Relaxed structures: R-3c AlF3(01-12) on Cmc21 Ge2ON2(010)

2 cells of AlF3(01-12) on 1 of Ge2ON2(010), with [01-1-1] along [001]; the film is strained by +2.2% and −3.0% in the plane and −0.5% along its normal. The learned potential PET-MAD placed the film on the substrate, for up to three pairs of terminations. DFT then relaxed up to 6 Å on each side of the interface, with the rest of the substrate held and the rest of the film rigid, and the same atoms of each slab alone.

The strained slab of R-3c AlF3(01-12) alone (24 Al and 72 F atoms), relaxed in r2SCAN+rVV10:
96
Lattice="5.1091 0 0 0 9.3015 0 0 0 34.56" pbc="T T F"
F 3.347 1.263 6.949
F 3.345 5.911 6.949
F 4.374 3.899 8.246
F 1.758 4.275 8.201
F 1.76 8.924 8.2
F 4.37 8.545 8.251
Al 3.252 0.675 8.503
Al 3.252 5.326 8.504
Al 0.68 3.042 8.833
Al 0.681 7.692 8.835
F 4.78 1.612 9.026
F 2.097 2.016 9.026
F 4.779 6.264 9.033
F 2.098 6.665 9.028
F 3.153 0.18 10.33
F 3.152 4.83 10.33
F 0.593 3.622 10.467
F 0.597 8.271 10.469
F 1.533 1.623 11.726
F 4.091 2.108 11.723
F 1.526 6.265 11.727
F 4.09 6.756 11.723
Al 3.042 0.69 12.074
Al 3.039 5.339 12.074
Al 0.483 3.022 12.155
Al 0.482 7.67 12.155
F 2.003 3.93 12.503
F 4.536 4.428 12.511
F 1.997 8.589 12.501
F 4.541 9.082 12.512
F 2.932 1.201 13.838
F 0.358 2.473 13.835
F 2.932 5.851 13.838
F 0.358 7.123 13.835
F 3.852 3.909 15.184
F 1.303 4.407 15.175
F 3.852 8.559 15.184
F 1.303 9.058 15.175
Al 2.816 0.672 15.555
Al 0.259 2.998 15.556
Al 2.816 5.323 15.555
Al 0.259 7.648 15.556
F 4.323 1.589 15.947
F 1.774 2.082 15.92
F 4.323 6.24 15.947
F 1.774 6.733 15.92
F 2.711 0.147 17.275
F 0.175 3.526 17.277
F 2.711 4.798 17.275
F 0.175 8.177 17.277
F 1.095 1.583 18.624
F 3.656 2.082 18.614
F 1.095 6.234 18.624
F 3.656 6.733 18.614
Al 2.611 0.672 18.996
Al 0.059 2.997 18.995
Al 2.611 5.323 18.996
Al 0.059 7.648 18.995
F 1.566 3.914 19.387
F 4.126 4.408 19.359
F 1.566 8.565 19.387
F 4.126 9.058 19.359
F 2.527 1.201 20.717
F 5.063 2.473 20.715
F 2.527 5.851 20.717
F 5.063 7.123 20.715
F 3.447 3.909 22.064
F 0.899 4.407 22.054
F 3.447 8.559 22.064
F 0.899 9.058 22.054
Al 2.408 0.678 22.404
Al 2.408 5.328 22.404
Al 4.957 3.006 22.481
Al 4.957 7.657 22.481
F 3.911 1.584 22.837
F 1.361 2.079 22.832
F 3.911 6.235 22.837
F 1.361 6.73 22.832
F 2.292 0.081 24.092
F 2.292 4.731 24.092
F 4.851 3.514 24.229
F 4.851 8.165 24.229
F 3.215 2.097 25.536
F 3.215 6.748 25.536
F 0.789 1.683 25.553
F 0.789 6.334 25.553
Al 2.213 0.659 25.726
Al 2.213 5.309 25.726
Al 4.748 3.029 26.067
Al 4.748 7.679 26.067
F 3.638 4.468 26.316
F 3.638 9.119 26.316
F 1.139 4.074 26.368
F 1.139 8.725 26.368
F 4.633 2.451 27.631
F 4.633 7.102 27.631

The interface (24 Al, 72 F, 28 Ge, 28 N and 14 O atoms), relaxed in r2SCAN+rVV10:
166
Lattice="5.1091 0 0 0 9.3015 0 0 0 56" pbc="T T F"
O 3.156 0.003 7.498
N 0.742 1.792 8.131
N 0.745 7.508 8.134
Ge 2.404 1.405 8.292
Ge 2.405 7.902 8.291
N 3.365 1.955 9.675
N 3.366 7.345 9.672
Ge 0.056 1.617 9.794
Ge 0.057 7.69 9.795
O 3.008 4.651 10.38
O 0.296 0.002 10.502
Ge 2.566 3.051 10.928
Ge 2.565 6.25 10.927
N 0.783 2.75 11.052
N 0.782 6.555 11.052
N 3.337 6.552 12.549
N 3.338 2.751 12.551
Ge 0.023 3.03 12.689
Ge 0.021 6.271 12.69
O 3.016 0 13.246
O 0.462 4.651 13.21
Ge 2.571 1.621 13.771
Ge 2.571 7.68 13.771
N 0.777 1.909 13.918
N 0.777 7.392 13.918
N 3.332 1.909 15.412
N 3.332 7.392 15.412
Ge 0.016 1.621 15.559
Ge 0.016 7.68 15.559
O 0.462 0 16.084
O 3.016 4.651 16.12
Ge 2.571 3.03 16.645
Ge 2.571 6.272 16.645
N 0.777 2.742 16.792
N 0.777 6.56 16.792
N 3.332 2.742 18.285
N 3.332 6.56 18.285
Ge 0.016 3.03 18.432
Ge 0.016 6.272 18.432
O 3.016 0 18.993
O 0.462 4.651 18.957
Ge 2.571 1.621 19.518
Ge 2.571 7.68 19.518
N 0.777 1.909 19.665
N 0.777 7.392 19.665
N 3.332 1.909 21.159
N 3.332 7.392 21.159
Ge 0.016 1.621 21.306
Ge 0.016 7.68 21.306
O 0.462 0 21.831
O 3.016 4.651 21.866
Ge 2.571 3.025 22.393
Ge 2.583 6.277 22.418
N 0.773 2.771 22.491
N 0.778 6.515 22.478
N 3.325 2.715 24.033
Ge 0.001 3.023 24.116
Ge 0.017 6.205 24.09
N 3.342 6.583 24.094
O 0.451 4.617 24.671
O 3.026 0.006 24.902
N 0.8 1.937 25.319
N 0.811 7.285 25.297
Ge 2.587 1.687 25.391
Ge 2.586 7.676 25.431
Ge 4.971 1.372 26.719
Ge 5.041 7.589 26.802
N 3.358 1.993 27.017
O 0.655 9.14 27.125
N 3.317 7.463 27.188
F 0.756 6.18 27.762
F 0.797 2.002 28.163
F 1.823 4.19 29.03
F 4.367 4.495 28.972
F 4.311 0.045 29.189
F 1.752 8.931 29.226
Al 3.19 7.913 29.251
Al 0.678 5.545 29.445
Al 3.239 3.255 29.573
Al 0.688 0.987 29.651
F 4.647 6.929 29.701
F 2.143 6.534 29.753
F 2.201 1.909 30.047
F 4.654 2.325 30.12
F 3.107 3.912 31.233
F 0.565 5.071 31.17
F 3.152 8.362 31.166
F 0.57 0.392 31.3
F 1.494 7.024 32.544
F 4.051 1.882 32.586
F 1.493 2.383 32.566
F 4.059 6.507 32.563
Al 3.009 3.298 32.947
Al 0.458 5.62 32.938
Al 3.02 7.939 32.898
Al 0.457 0.958 32.983
F 1.981 0.049 33.321
F 4.536 4.197 33.314
F 1.96 4.705 33.326
F 4.521 8.849 33.351
F 0.355 1.508 34.664
F 2.891 2.779 34.661
F 0.355 6.158 34.664
F 2.891 7.43 34.661
F 3.836 0.064 36.001
F 1.276 4.216 36.011
F 3.836 4.715 36.001
F 1.276 8.866 36.011
Al 0.24 0.979 36.382
Al 2.791 3.305 36.383
Al 0.24 5.629 36.382
Al 2.791 7.955 36.383
F 4.306 2.389 36.746
F 4.306 7.04 36.746
F 1.747 1.896 36.774
F 1.747 6.547 36.774
F 0.135 0.454 38.101
F 2.708 3.833 38.104
F 0.135 5.105 38.101
F 2.708 8.484 38.104
F 1.079 2.389 39.441
F 1.079 7.04 39.441
F 3.628 1.89 39.451
F 3.628 6.541 39.451
Al 0.035 0.979 39.823
Al 2.592 3.304 39.822
Al 0.035 5.63 39.823
Al 2.592 7.955 39.822
F 1.55 0.064 40.186
F 4.099 4.221 40.214
F 1.55 4.715 40.186
F 4.099 8.872 40.214
F 5.06 1.508 41.544
F 2.487 2.779 41.541
F 5.06 6.158 41.544
F 2.487 7.43 41.541
F 3.432 0.064 42.88
F 0.871 4.216 42.89
F 3.432 4.715 42.88
F 0.871 8.866 42.89
Al 4.941 0.985 43.231
Al 4.941 5.635 43.231
Al 2.381 3.313 43.307
Al 2.381 7.964 43.307
F 1.335 1.891 43.663
F 3.894 2.386 43.658
F 1.335 6.542 43.663
F 3.894 7.037 43.658
F 4.824 0.388 44.918
F 4.824 5.038 44.918
F 2.275 3.821 45.056
F 2.275 8.471 45.056
F 3.322 1.99 46.38
F 0.639 2.404 46.363
F 3.322 6.641 46.38
F 0.639 7.055 46.363
Al 4.746 0.966 46.553
Al 4.746 5.617 46.553
Al 2.171 3.336 46.894
Al 2.171 7.986 46.894
F 1.062 0.124 47.142
F 1.062 4.775 47.142
F 3.672 4.381 47.195
F 3.672 9.032 47.195
F 2.057 2.759 48.457
F 2.057 7.409 48.457
